Relaxed structures: R-3m CaCN2(01-12) on I4/mmm Rb2CaH4(001)

5 cells of CaCN2(01-12) on 5 of Rb2CaH4(001), with [2-201] along [1-10]; the film is strained by +4.5% and −3.5% in the plane and −0.6% along its normal. The learned potential PET-MAD placed the film on the substrate, for up to three pairs of terminations. DFT then relaxed up to 6 Å on each side of the interface, with the rest of the substrate held and the rest of the film rigid, and the same atoms of each slab alone.

The interface (35 C, 50 Ca, 60 H, 70 N and 30 Rb atoms), relaxed in r2SCAN+rVV10:
245
Lattice="4.459 4.459 0 -13.3771 8.918 0 0 0 53.76" pbc="T T F"
H -4.459 4.451 6.962
H 0 4.451 6.962
H -8.918 8.91 6.962
H -4.459 8.91 6.962
H -8.918 13.369 6.962
Rb -2.229 2.224 7.059
Rb -6.688 6.684 7.059
Rb -2.229 6.684 7.059
Rb -11.147 11.143 7.059
Rb -6.689 11.143 7.059
Ca -0.001 0.001 9.255
H 0.004 2.231 9.275
H -6.691 4.461 9.272
Ca -4.46 4.46 9.255
H -2.232 4.461 9.272
Ca -0.001 4.46 9.255
H 2.227 4.461 9.272
H -8.915 6.69 9.275
H -4.456 6.69 9.275
H 0.004 6.69 9.275
H -11.15 8.92 9.272
Ca -8.919 8.919 9.255
H -6.691 8.92 9.272
Ca -4.46 8.919 9.255
H -8.915 11.149 9.275
Rb -2.229 2.229 11.428
Rb 2.23 2.23 11.428
Rb -6.689 6.689 11.428
Rb -2.229 6.689 11.428
Rb -6.688 11.148 11.428
H 0 0 11.552
H -4.459 4.459 11.552
H 0 4.459 11.552
H -8.918 8.918 11.552
H -4.459 8.918 11.552
H -2.229 2.229 14.305
H 2.23 2.23 14.305
H -6.689 6.689 14.305
H -2.229 6.689 14.305
H -6.688 11.148 14.305
Rb 0 0 14.428
Rb -4.459 4.459 14.428
Rb 0 4.459 14.428
Rb -8.918 8.918 14.428
Rb -4.459 8.918 14.428
Ca -2.229 2.229 16.606
H 0 2.229 16.606
Ca 2.23 2.23 16.606
H -6.689 4.459 16.606
H -2.229 4.459 16.606
H 2.229 4.459 16.606
H -8.918 6.689 16.606
Ca -6.689 6.689 16.606
H -4.459 6.689 16.606
Ca -2.229 6.689 16.606
H 0 6.689 16.606
H -11.148 8.918 16.606
H -6.688 8.918 16.606
H -8.918 11.148 16.606
Ca -6.688 11.148 16.606
Rb 0 0 18.785
Rb -4.459 4.459 18.785
Rb 0 4.459 18.785
Rb -8.918 8.918 18.785
Rb -4.459 8.918 18.785
H -2.229 2.229 18.908
H 2.23 2.23 18.908
H -6.689 6.689 18.908
H -2.229 6.689 18.908
H -6.688 11.148 18.908
H 0 0 21.661
H -4.459 4.459 21.661
H 0 4.459 21.661
H -8.918 8.918 21.661
H -4.459 8.918 21.661
Rb -2.229 2.229 21.784
Rb 2.23 2.23 21.784
Rb -6.689 6.689 21.784
Rb -2.229 6.689 21.784
Rb -6.688 11.148 21.784
H -8.959 6.654 23.798
H -4.446 6.728 23.764
H 2.266 4.402 23.902
H -6.671 4.505 23.913
Ca -4.409 4.553 23.937
H -6.751 8.843 23.935
H -11.19 8.916 23.91
Ca -4.488 8.914 23.868
Ca -8.993 8.834 23.957
H -8.938 11.074 24.035
Ca 0.087 4.498 24.073
H -2.152 4.573 24.054
H 0.079 6.751 24.062
Ca -8.924 13.325 24.066
H -0.036 2.226 24.171
Rb -6.795 6.683 25.979
Rb -2.24 7.11 26.119
H -4.492 8.949 26.07
Rb -6.744 10.784 26.124
H -4.434 4.875 26.182
Rb -11.122 10.988 26.178
Rb -2.333 2.625 26.264
H -9.091 8.418 26.321
H -8.704 12.971 26.448
H 0.495 4.532 26.483
N -1.032 1.575 28.723
N -0.055 6.951 28.69
N -6.963 8.713 28.756
N -10.756 9.607 28.836
Ca -9.198 7.818 28.947
N -3.413 7.826 28.888
Ca -8.473 13.057 28.917
Ca 1.268 4.938 28.973
C -6.944 9.901 29.036
C -0.949 2.725 29.116
C -4.404 3.645 29.084
C -3.365 9.033 29.066
C -10.69 10.784 29.135
Ca -5.567 6.859 29.219
N -7.771 5.793 29.269
Ca -2.13 5.904 29.321
N -6.93 11.114 29.279
N 2.748 3.075 29.385
N -0.872 3.901 29.488
N -4.291 4.807 29.488
N 1.381 5.143 31.432
N -9.217 7.866 31.418
N -12.846 8.732 31.409
N -5.655 6.94 31.584
N -2.122 6.017 31.659
Ca -6.949 11.273 31.823
C 0.615 0.946 31.872
Ca 2.839 3.212 31.863
Ca -0.728 4.014 31.929
Ca -4.299 4.921 31.94
Ca -7.856 5.899 31.856
C 1.463 6.277 31.893
C -5.606 8.113 31.947
C -9.162 9.012 31.86
C -2.078 7.194 32.005
N 0.698 2.083 32.334
N -2.031 8.371 32.344
N -5.557 9.286 32.304
N -9.106 10.159 32.295
N -2.911 2.954 32.353
N 2.886 3.444 34.311
N -0.681 4.336 34.311
N -4.248 5.228 34.311
N -7.815 6.119 34.311
N -6.924 11.47 34.311
Ca 0.75 2.35 34.777
Ca -2.817 3.242 34.777
C 2.979 4.58 34.777
C -0.588 5.472 34.777
C -4.155 6.364 34.777
C -7.723 7.255 34.777
C -11.29 8.147 34.777
Ca -1.925 8.593 34.777
Ca -5.493 9.485 34.777
Ca -9.06 10.377 34.777
N -1.388 1.257 35.244
N -0.496 6.608 35.244
N -4.063 7.499 35.244
N -7.63 8.391 35.244
N -11.198 9.283 35.244
N 0.895 2.647 37.213
N -2.672 3.538 37.213
N -6.239 4.43 37.213
N -5.347 9.781 37.213
N -8.914 10.673 37.213
Ca -1.241 1.553 37.679
C 0.988 3.783 37.679
C -2.579 4.674 37.679
C -6.146 5.566 37.679
Ca -0.349 6.904 37.679
Ca -3.916 7.795 37.679
Ca -7.483 8.687 37.679
Ca -11.051 9.579 37.679
C -5.254 10.917 37.679
C -8.822 11.809 37.679
N 1.081 4.918 38.146
N -2.487 5.81 38.146
N -6.054 6.702 38.146
N -9.621 7.594 38.146
N -8.729 12.945 38.146
N -1.095 1.849 40.115
N -0.204 7.2 40.115
N -3.771 8.092 40.115
N -7.338 8.983 40.115
N -10.905 9.875 40.115
C -1.003 2.985 40.581
C -4.57 3.877 40.581
Ca 1.227 5.214 40.582
Ca -2.34 6.106 40.582
Ca -5.907 6.998 40.582
Ca -9.474 7.89 40.582
Ca -13.041 8.782 40.582
C -3.678 9.228 40.581
C -7.245 10.12 40.581
C -10.813 11.011 40.581
N 2.657 3.229 41.048
N -0.91 4.121 41.048
N -4.478 5.013 41.048
N -8.045 5.904 41.048
N -7.153 11.255 41.048
N 1.276 5.47 43.037
N -2.291 6.362 43.037
N -5.858 7.253 43.037
N -9.426 8.145 43.037
N -12.993 9.037 43.037
C 0.449 1.267 43.463
C -3.118 2.159 43.463
Ca 2.681 3.499 43.509
Ca -0.886 4.391 43.509
Ca -4.454 5.283 43.509
Ca -8.021 6.174 43.509
C -2.226 7.509 43.463
C -5.793 8.401 43.463
C -9.36 9.293 43.463
Ca -7.129 11.525 43.509
N 0.513 2.415 43.885
N -3.054 3.307 43.885
N -2.163 8.658 43.885
N -5.73 9.55 43.885
N -9.297 10.441 43.885
N 2.695 3.643 46.026
N -0.873 4.535 46.026
N -4.44 5.426 46.026
N -8.007 6.318 46.026
N -7.115 11.669 46.026
Ca 0.53 2.541 46.293
Ca -3.037 3.433 46.293
Ca -2.145 8.784 46.293
Ca -5.713 9.676 46.293
Ca -9.28 10.567 46.293
C 2.771 4.83 46.375
C -0.796 5.722 46.375
C -4.363 6.614 46.375
C -7.931 7.505 46.375
C -11.498 8.397 46.375
N -1.615 1.543 46.694
N -0.723 6.894 46.694
N -4.29 7.785 46.694
N -7.858 8.677 46.694
N -11.425 9.569 46.694

The strained slab of R-3m CaCN2(01-12) alone (35 C, 35 Ca and 70 N atoms), relaxed in r2SCAN+rVV10:
140
Lattice="4.459 4.459 0 -13.3771 8.918 0 0 0 32" pbc="T T F"
N -0.867 1.558 7.051
N 0.025 6.908 7.051
N -3.542 7.8 7.051
N -7.109 8.692 7.051
N -10.677 9.584 7.051
C -0.795 2.735 7.359
C -4.362 3.627 7.359
Ca 1.447 5.026 7.414
Ca -2.121 5.918 7.414
Ca -5.688 6.81 7.414
Ca -9.255 7.702 7.414
Ca -12.822 8.593 7.414
C -3.471 8.977 7.359
C -7.038 9.869 7.359
C -10.605 10.761 7.359
N 2.845 3.037 7.686
N -0.722 3.929 7.686
N -4.29 4.821 7.686
N -7.857 5.712 7.686
N -6.965 11.063 7.686
N 1.463 5.138 9.815
N -2.104 6.03 9.815
N -5.671 6.922 9.815
N -9.239 7.813 9.815
N -12.806 8.705 9.815
C 0.631 0.94 10.235
Ca 2.858 3.163 10.186
Ca -0.709 4.055 10.186
Ca -4.276 4.947 10.186
Ca -7.843 5.839 10.186
C 1.523 6.291 10.235
C -2.045 7.183 10.235
C -5.612 8.074 10.235
C -9.179 8.966 10.235
Ca -6.951 11.19 10.186
N 0.692 2.093 10.651
N -2.876 2.985 10.651
N -1.984 8.336 10.651
N -5.551 9.228 10.651
N -9.118 10.119 10.651
N 2.892 3.442 12.632
N -0.675 4.333 12.632
N -4.242 5.225 12.632
N -7.809 6.117 12.632
N -6.918 11.468 12.632
Ca 0.756 2.348 13.099
Ca -2.811 3.24 13.099
C 2.985 4.578 13.098
C -0.582 5.469 13.098
C -4.15 6.361 13.098
C -7.717 7.253 13.098
C -11.284 8.145 13.098
Ca -1.919 8.591 13.099
Ca -5.487 9.482 13.099
Ca -9.054 10.374 13.099
N -1.382 1.254 13.565
N -0.49 6.605 13.565
N -4.057 7.497 13.565
N -7.624 8.389 13.565
N -11.192 9.28 13.565
N 0.901 2.644 15.534
N -2.666 3.536 15.534
N -6.233 4.428 15.534
N -5.341 9.778 15.534
N -8.908 10.67 15.534
Ca -1.235 1.55 16.001
C 0.994 3.78 16
C -2.573 4.672 16
C -6.14 5.564 16
Ca -0.343 6.901 16.001
Ca -3.91 7.793 16.001
Ca -7.478 8.685 16.001
Ca -11.045 9.577 16.001
C -5.249 10.915 16
C -8.816 11.806 16
N 1.086 4.916 16.467
N -2.481 5.808 16.467
N -6.048 6.699 16.467
N -9.615 7.591 16.467
N -8.723 12.942 16.467
N -1.089 1.847 18.436
N -0.198 7.197 18.436
N -3.765 8.089 18.436
N -7.332 8.981 18.436
N -10.899 9.873 18.436
C -0.997 2.983 18.903
C -4.564 3.874 18.903
Ca 1.233 5.212 18.903
Ca -2.334 6.104 18.903
Ca -5.901 6.996 18.903
Ca -9.468 7.887 18.903
Ca -13.036 8.779 18.903
C -3.672 9.225 18.903
C -7.239 10.117 18.903
C -10.807 11.009 18.903
N 2.663 3.227 19.369
N -0.905 4.118 19.369
N -4.472 5.01 19.369
N -8.039 5.902 19.369
N -7.147 11.253 19.369
N 1.282 5.467 21.358
N -2.285 6.359 21.358
N -5.852 7.251 21.358
N -9.42 8.143 21.358
N -12.987 9.035 21.358
C 0.455 1.264 21.784
C -3.112 2.156 21.784
Ca 2.687 3.496 21.831
Ca -0.88 4.388 21.831
Ca -4.448 5.28 21.831
Ca -8.015 6.172 21.831
C -2.22 7.507 21.784
C -5.787 8.399 21.784
C -9.354 9.29 21.784
Ca -7.123 11.523 21.831
N 0.519 2.413 22.207
N -3.048 3.304 22.207
N -2.157 8.655 22.207
N -5.724 9.547 22.207
N -9.291 10.439 22.207
N 2.7 3.64 24.347
N -0.867 4.532 24.347
N -4.434 5.424 24.347
N -8.001 6.316 24.347
N -7.109 11.667 24.347
Ca 0.536 2.539 24.614
Ca -3.031 3.43 24.614
Ca -2.139 8.781 24.614
Ca -5.707 9.673 24.614
Ca -9.274 10.565 24.614
C 2.777 4.828 24.696
C -0.79 5.719 24.696
C -4.357 6.611 24.696
C -7.925 7.503 24.696
C -11.492 8.395 24.696
N -1.609 1.54 25.015
N -0.717 6.891 25.015
N -4.284 7.783 25.015
N -7.852 8.675 25.015
N -11.419 9.567 25.015
